Relaxed structures from a DFT study of Sc(cyclo[CCHCHCHCH])Cp adsorbed on Al/Sc-terminated Al3Sc(111)

They can include metastable forms and reference structures, such as a clean host or a free molecule. Learned potentials proposed many of the starting structures, and made any amorphous part.

A slab (Al84C10H9Sc29), relaxed in rev-vdW-DF2 with the first 56 atoms held:
132
Lattice="15.3199 0 0 -7.66 13.2674 0 0 0 25" pbc="T T F"
Sc 0 0 6
Al 7.66 0 6
Al 2.736 0.948 6
Al 10.396 0.948 6
Sc 5.471 1.895 6
Al 13.131 1.895 6
Al 0.547 2.843 6
Al 8.207 2.843 6
Al 3.283 3.791 6
Sc 10.943 3.791 6
Al -1.641 4.738 6
Al 6.019 4.738 6
Sc 1.094 5.686 6
Al 8.754 5.686 6
Al -3.83 6.634 6
Al 3.83 6.634 6
Al -1.094 7.581 6
Sc 6.566 7.581 6
Al 1.641 8.529 6
Al 9.301 8.529 6
Sc -3.283 9.477 6
Al 4.377 9.477 6
Al -0.547 10.424 6
Al 7.113 10.424 6
Al -5.471 11.372 6
Sc 2.189 11.372 6
Al -2.736 12.32 6
Al 4.924 12.32 6
Al 6.019 0.316 8.364
Al 13.678 0.316 8.364
Al 1.094 1.264 8.364
Sc 8.754 1.264 8.364
Al 3.83 2.211 8.364
Al 11.49 2.211 8.364
Sc -1.094 3.159 8.364
Al 6.566 3.159 8.364
Al 1.641 4.107 8.364
Al 9.301 4.107 8.364
Sc 4.377 5.054 8.364
Al 12.037 5.054 8.364
Al -0.547 6.002 8.364
Al 7.113 6.002 8.364
Al 2.189 6.95 8.364
Sc 9.848 6.95 8.364
Al -2.736 7.897 8.364
Al 4.924 7.897 8.364
Sc 0 8.845 8.364
Al 7.66 8.845 8.364
Al -4.924 9.793 8.364
Al 2.736 9.793 8.364
Al -2.189 10.74 8.364
Sc 5.471 10.74 8.364
Al 0.547 11.688 8.364
Al 8.207 11.688 8.364
Sc -4.377 12.636 8.364
Al 3.283 12.636 8.364
Sc 12.059 0.62 10.685
Al 7.123 1.562 10.737
Sc 2.185 2.535 10.728
Sc 7.668 4.424 10.745
Sc -2.185 6.329 10.719
Sc 3.286 8.208 10.725
Sc 8.758 10.113 10.72
Sc -1.092 12.013 10.741
Al 4.343 0.611 10.77
Al -0.551 1.615 10.771
Al 9.837 2.502 10.801
Al 4.916 3.499 10.763
Al 12.589 3.483 10.8
Al -0.033 4.397 10.791
Al 2.772 5.368 10.784
Al 10.401 5.387 10.797
Al 5.451 6.298 10.777
Al 0.539 7.301 10.781
Al 8.232 7.278 10.757
Al -4.403 8.187 10.788
Al -1.606 9.161 10.781
Al 6.008 9.194 10.771
Al 1.087 10.096 10.788
Al 3.858 11.036 10.785
Al -3.84 11.087 10.78
Al 6.555 11.976 10.774
Al -5.988 12.95 10.775
Al 1.642 12.958 10.763
Al 10.495 0.855 13.05
Sc 5.463 1.901 13.049
Sc 0.007 0.005 13.063
Al 8.181 2.81 13.136
Sc 1.087 5.691 13.071
Sc 6.556 7.605 13.059
Sc -3.285 9.479 13.071
Sc 2.176 11.395 13.141
Al 7.629 0.04 13.198
Al 13.181 1.902 13.174
Sc 10.852 3.744 13.233
Al 5.988 4.757 13.209
Al 8.743 5.824 13.16
Al -0.557 10.389 13.211
Al 4.96 12.287 13.222
Al 2.742 0.938 13.264
Al 0.523 2.859 13.259
Al 3.289 3.818 13.267
Al -1.649 4.722 13.258
Al 3.83 6.622 13.27
Al 11.479 6.646 13.253
Al -1.087 7.594 13.265
Al 1.624 8.537 13.263
Al 9.307 8.541 13.268
Al 4.382 9.503 13.273
Al 7.1 10.437 13.266
Al -5.461 11.398 13.264
Al -2.772 12.328 13.267
C 9.204 3.42 14.902
H 11.496 3.241 15.229
H 2.043 10.968 15.387
C 10.454 3.222 15.609
Sc 9.226 1.067 15.663
H 7.131 3.422 15.765
C 8.204 3.324 15.935
C 1.822 11.831 16.035
H -0.419 11.835 16.096
C 0.526 12.2 16.494
H 3.864 12.388 16.759
C 2.784 12.483 16.855
C 10.211 2.996 16.978
C 8.807 3.052 17.18
C 0.689 13.092 17.58
H 10.974 2.85 17.739
C 2.087 13.252 17.812
H 8.29 2.934 18.13
H 7.546 0.278 18.157
H 10.198 0.588 18.595

A slab (Al84C10H9Sc29), relaxed in rev-vdW-DF2 with the first 56 atoms held:
132
Lattice="15.3199 0 0 -7.66 13.2674 0 0 0 25" pbc="T T F"
Sc 0 0 6
Al 7.66 0 6
Al 2.736 0.948 6
Al 10.396 0.948 6
Sc 5.471 1.895 6
Al 13.131 1.895 6
Al 0.547 2.843 6
Al 8.207 2.843 6
Al 3.283 3.791 6
Sc 10.943 3.791 6
Al -1.641 4.738 6
Al 6.019 4.738 6
Sc 1.094 5.686 6
Al 8.754 5.686 6
Al -3.83 6.634 6
Al 3.83 6.634 6
Al -1.094 7.581 6
Sc 6.566 7.581 6
Al 1.641 8.529 6
Al 9.301 8.529 6
Sc -3.283 9.477 6
Al 4.377 9.477 6
Al -0.547 10.424 6
Al 7.113 10.424 6
Al -5.471 11.372 6
Sc 2.189 11.372 6
Al -2.736 12.32 6
Al 4.924 12.32 6
Al 6.019 0.316 8.364
Al 13.678 0.316 8.364
Al 1.094 1.264 8.364
Sc 8.754 1.264 8.364
Al 3.83 2.211 8.364
Al 11.49 2.211 8.364
Sc -1.094 3.159 8.364
Al 6.566 3.159 8.364
Al 1.641 4.107 8.364
Al 9.301 4.107 8.364
Sc 4.377 5.054 8.364
Al 12.037 5.054 8.364
Al -0.547 6.002 8.364
Al 7.113 6.002 8.364
Al 2.189 6.95 8.364
Sc 9.848 6.95 8.364
Al -2.736 7.897 8.364
Al 4.924 7.897 8.364
Sc 0 8.845 8.364
Al 7.66 8.845 8.364
Al -4.924 9.793 8.364
Al 2.736 9.793 8.364
Al -2.189 10.74 8.364
Sc 5.471 10.74 8.364
Al 0.547 11.688 8.364
Al 8.207 11.688 8.364
Sc -4.377 12.636 8.364
Al 3.283 12.636 8.364
Sc 12.039 0.638 10.721
Sc 2.189 2.523 10.72
Sc 7.656 4.422 10.727
Sc -2.18 6.317 10.743
Sc 3.312 8.224 10.684
Al -1.623 9.178 10.739
Sc 8.76 10.11 10.726
Sc -1.095 12 10.742
Al 4.356 0.611 10.782
Al -0.56 1.621 10.787
Al 7.142 1.574 10.784
Al 9.821 2.498 10.776
Al 4.905 3.514 10.783
Al 12.605 3.461 10.756
Al -0.001 4.411 10.802
Al 2.738 5.37 10.801
Al 10.384 5.395 10.774
Al 5.456 6.291 10.777
Al 0.548 7.299 10.803
Al 8.248 7.259 10.779
Al -4.39 8.197 10.768
Al 6.024 9.199 10.774
Al 1.093 10.107 10.764
Al -3.849 11.095 10.768
Al 3.868 11.071 10.783
Al 6.548 11.986 10.783
Al -5.99 12.948 10.781
Al 1.639 12.967 10.784
Al 1.776 8.587 13.048
Sc -3.289 9.485 13.049
Sc -0.001 0.004 13.072
Sc 5.458 1.909 13.073
Sc 10.93 3.776 13.058
Al -1.106 7.631 13.14
Sc 6.577 7.584 13.063
Sc 2.175 11.362 13.137
Al 7.658 0.044 13.215
Al -1.702 4.624 13.159
Sc 1.027 5.775 13.241
Al 3.876 6.624 13.176
Al 11.463 6.636 13.212
Al 4.433 9.505 13.221
Al -0.583 10.408 13.198
Al 2.733 0.943 13.26
Al 10.371 0.948 13.256
Al 13.133 1.889 13.271
Al 0.53 2.846 13.25
Al 8.206 2.827 13.265
Al 3.284 3.824 13.259
Al 5.993 4.747 13.259
Al 8.769 5.703 13.267
Al 9.31 8.512 13.268
Al 7.109 10.435 13.268
Al -5.458 11.396 13.272
Al -2.771 12.34 13.274
Al 4.928 12.304 13.261
C -0.378 6.699 14.909
H 1.81 5.991 15.239
H 2.326 11.763 15.385
C 0.854 6.41 15.616
Sc 0.539 8.873 15.666
H -2.295 7.492 15.768
C -1.265 7.176 15.939
C 1.767 11.068 16.032
H -0.288 11.962 16.075
C 0.429 11.252 16.482
H 3.409 9.743 16.777
C 2.381 10.09 16.863
C 0.715 6.718 16.984
C -0.603 7.204 17.184
C 0.213 10.376 17.572
H 1.477 6.566 17.746
C 1.429 9.672 17.817
H -1.036 7.516 18.132
H -0.708 10.285 18.143
H 1.597 8.943 18.606

A slab (Al84C10H9Sc29), relaxed in rev-vdW-DF2 with the first 56 atoms held:
132
Lattice="15.3199 0 0 -7.66 13.2674 0 0 0 25" pbc="T T F"
Sc 0 0 6
Al 7.66 0 6
Al 2.736 0.948 6
Al 10.396 0.948 6
Sc 5.471 1.895 6
Al 13.131 1.895 6
Al 0.547 2.843 6
Al 8.207 2.843 6
Al 3.283 3.791 6
Sc 10.943 3.791 6
Al -1.641 4.738 6
Al 6.019 4.738 6
Sc 1.094 5.686 6
Al 8.754 5.686 6
Al -3.83 6.634 6
Al 3.83 6.634 6
Al -1.094 7.581 6
Sc 6.566 7.581 6
Al 1.641 8.529 6
Al 9.301 8.529 6
Sc -3.283 9.477 6
Al 4.377 9.477 6
Al -0.547 10.424 6
Al 7.113 10.424 6
Al -5.471 11.372 6
Sc 2.189 11.372 6
Al -2.736 12.32 6
Al 4.924 12.32 6
Al 6.019 0.316 8.364
Al 13.678 0.316 8.364
Al 1.094 1.264 8.364
Sc 8.754 1.264 8.364
Al 3.83 2.211 8.364
Al 11.49 2.211 8.364
Sc -1.094 3.159 8.364
Al 6.566 3.159 8.364
Al 1.641 4.107 8.364
Al 9.301 4.107 8.364
Sc 4.377 5.054 8.364
Al 12.037 5.054 8.364
Al -0.547 6.002 8.364
Al 7.113 6.002 8.364
Al 2.189 6.95 8.364
Sc 9.848 6.95 8.364
Al -2.736 7.897 8.364
Al 4.924 7.897 8.364
Sc 0 8.845 8.364
Al 7.66 8.845 8.364
Al -4.924 9.793 8.364
Al 2.736 9.793 8.364
Al -2.189 10.74 8.364
Sc 5.471 10.74 8.364
Al 0.547 11.688 8.364
Al 8.207 11.688 8.364
Sc -4.377 12.636 8.364
Al 3.283 12.636 8.364
Sc 12.035 0.634 10.722
Sc 2.187 2.534 10.741
Al 4.94 3.489 10.734
Sc 7.655 4.421 10.743
Sc -2.194 6.318 10.719
Sc 3.289 8.24 10.688
Sc 8.763 10.116 10.726
Sc -1.094 11.998 10.728
Al 4.362 0.613 10.764
Al -0.565 1.592 10.755
Al 7.156 1.562 10.771
Al 9.829 2.504 10.784
Al 12.628 3.467 10.79
Al -0.011 4.419 10.801
Al 2.771 5.374 10.802
Al 10.385 5.397 10.778
Al 5.467 6.315 10.766
Al 0.547 7.264 10.798
Al 8.23 7.268 10.788
Al -4.4 8.188 10.785
Al -1.595 9.147 10.789
Al 6.029 9.195 10.781
Al 1.07 10.087 10.776
Al -3.838 11.086 10.78
Al 3.867 11.063 10.775
Al 6.545 11.978 10.775
Al -5.983 12.946 10.777
Al 1.633 12.975 10.772
Sc 5.476 1.889 13.047
Al 3.33 3.788 13.13
Sc 10.947 3.79 13.073
Al 3.862 6.768 13.06
Sc 6.559 7.564 13.13
Sc -3.275 9.472 13.069
Sc 2.188 11.378 13.065
Sc 7.652 13.25 13.057
Al 2.738 0.914 13.205
Al 0.446 2.768 13.162
Al -1.642 4.722 13.248
Al 6.005 4.7 13.202
Sc 1.186 5.633 13.234
Al 8.794 5.703 13.22
Al 1.623 8.57 13.185
Al 4.395 9.53 13.222
Al 7.669 0.017 13.268
Al 10.378 0.951 13.265
Al 13.124 1.901 13.273
Al 8.223 2.81 13.268
Al 11.484 6.639 13.265
Al -1.071 7.591 13.26
Al 9.309 8.514 13.265
Al -0.54 10.399 13.258
Al 7.097 10.419 13.27
Al -5.453 11.385 13.27
Al -2.754 12.321 13.265
Al 4.929 12.303 13.264
C 2.253 4.336 14.893
H 1.244 6.4 15.245
H 6.936 7.65 15.399
C 1.795 5.51 15.613
H 3.3 2.538 15.738
Sc 4.277 5.538 15.664
C 2.844 3.512 15.917
C 6.306 7.023 16.048
H 7.434 5.088 16.109
C 6.641 5.718 16.506
H 4.787 8.5 16.767
C 5.252 7.52 16.863
C 2.114 5.399 16.981
C 2.776 4.158 17.169
C 5.784 5.405 17.588
H 1.854 6.122 17.75
C 4.937 6.529 17.818
H 3.14 3.761 18.114
H 5.799 4.483 18.165
H 4.186 6.612 18.599

A slab (Al84C10H9Sc29), relaxed in rev-vdW-DF2 with the first 56 atoms held:
132
Lattice="15.3199 0 0 -7.66 13.2674 0 0 0 25" pbc="T T F"
Sc 0 0 6
Al 7.66 0 6
Al 2.736 0.948 6
Al 10.396 0.948 6
Sc 5.471 1.895 6
Al 13.131 1.895 6
Al 0.547 2.843 6
Al 8.207 2.843 6
Al 3.283 3.791 6
Sc 10.943 3.791 6
Al -1.641 4.738 6
Al 6.019 4.738 6
Sc 1.094 5.686 6
Al 8.754 5.686 6
Al -3.83 6.634 6
Al 3.83 6.634 6
Al -1.094 7.581 6
Sc 6.566 7.581 6
Al 1.641 8.529 6
Al 9.301 8.529 6
Sc -3.283 9.477 6
Al 4.377 9.477 6
Al -0.547 10.424 6
Al 7.113 10.424 6
Al -5.471 11.372 6
Sc 2.189 11.372 6
Al -2.736 12.32 6
Al 4.924 12.32 6
Al 6.019 0.316 8.364
Al 13.678 0.316 8.364
Al 1.094 1.264 8.364
Sc 8.754 1.264 8.364
Al 3.83 2.211 8.364
Al 11.49 2.211 8.364
Sc -1.094 3.159 8.364
Al 6.566 3.159 8.364
Al 1.641 4.107 8.364
Al 9.301 4.107 8.364
Sc 4.377 5.054 8.364
Al 12.037 5.054 8.364
Al -0.547 6.002 8.364
Al 7.113 6.002 8.364
Al 2.189 6.95 8.364
Sc 9.848 6.95 8.364
Al -2.736 7.897 8.364
Al 4.924 7.897 8.364
Sc 0 8.845 8.364
Al 7.66 8.845 8.364
Al -4.924 9.793 8.364
Al 2.736 9.793 8.364
Al -2.189 10.74 8.364
Sc 5.471 10.74 8.364
Al 0.547 11.688 8.364
Al 8.207 11.688 8.364
Sc -4.377 12.636 8.364
Al 3.283 12.636 8.364
Sc 12.037 0.633 10.726
Sc 2.192 2.527 10.719
Sc 7.663 4.431 10.727
Sc -2.194 6.293 10.684
Sc 3.283 8.222 10.741
Al 1.104 10.092 10.738
Sc 8.753 10.115 10.72
Sc -1.097 12.001 10.746
Al 4.357 0.629 10.758
Al -0.553 1.607 10.778
Al 7.146 1.582 10.779
Al 9.826 2.504 10.779
Al 4.915 3.516 10.773
Al 12.62 3.456 10.779
Al -0.004 4.391 10.784
Al 2.756 5.369 10.787
Al 10.382 5.4 10.774
Al 5.454 6.302 10.783
Al 0.548 7.272 10.763
Al 8.257 7.267 10.788
Al -4.376 8.22 10.802
Al -1.608 9.149 10.804
Al 6.014 9.193 10.778
Al -3.836 11.065 10.796
Al 3.881 11.06 10.772
Al 6.553 11.989 10.78
Al -5.969 12.946 10.79
Al 1.633 12.977 10.766
Al -1.106 7.443 13.047
Sc 2.202 11.384 13.049
Sc 0.007 0.008 13.07
Sc 5.47 1.922 13.062
Sc 10.942 3.789 13.062
Sc 1.097 5.714 13.145
Sc 6.588 7.595 13.073
Al -0.498 10.42 13.14
Al 7.677 0.034 13.219
Al -1.646 4.687 13.225
Al 3.871 6.623 13.207
Al 11.457 6.608 13.173
Al 1.653 8.581 13.196
Sc -3.169 9.499 13.239
Al -2.804 12.436 13.155
Al 2.729 0.958 13.266
Al 10.379 0.959 13.27
Al 13.146 1.907 13.269
Al 8.213 2.831 13.267
Al 0.534 2.858 13.262
Al 3.299 3.822 13.252
Al 6.01 4.756 13.267
Al 8.774 5.717 13.261
Al 9.332 8.523 13.262
Al 4.415 9.512 13.271
Al 7.115 10.439 13.261
Al -5.46 11.396 13.259
Al 4.938 12.307 13.268
C -1.646 10.228 14.914
H -3.342 8.675 15.231
H 1.496 5.415 15.368
C -2.512 9.301 15.616
Sc -0.218 8.354 15.668
H -0.009 11.496 15.783
C -0.796 10.76 15.949
C 1.127 6.224 16.019
H 2.883 7.615 16.107
C 1.914 7.31 16.498
H -0.824 5.387 16.725
C -0.036 6.13 16.834
C -2.18 9.264 16.986
C -1.105 10.168 17.192
C 1.228 7.895 17.587
H -2.692 8.676 17.744
C 0.029 7.153 17.803
H -0.625 10.387 18.142
H 1.575 8.741 18.178
H -0.703 7.338 18.585
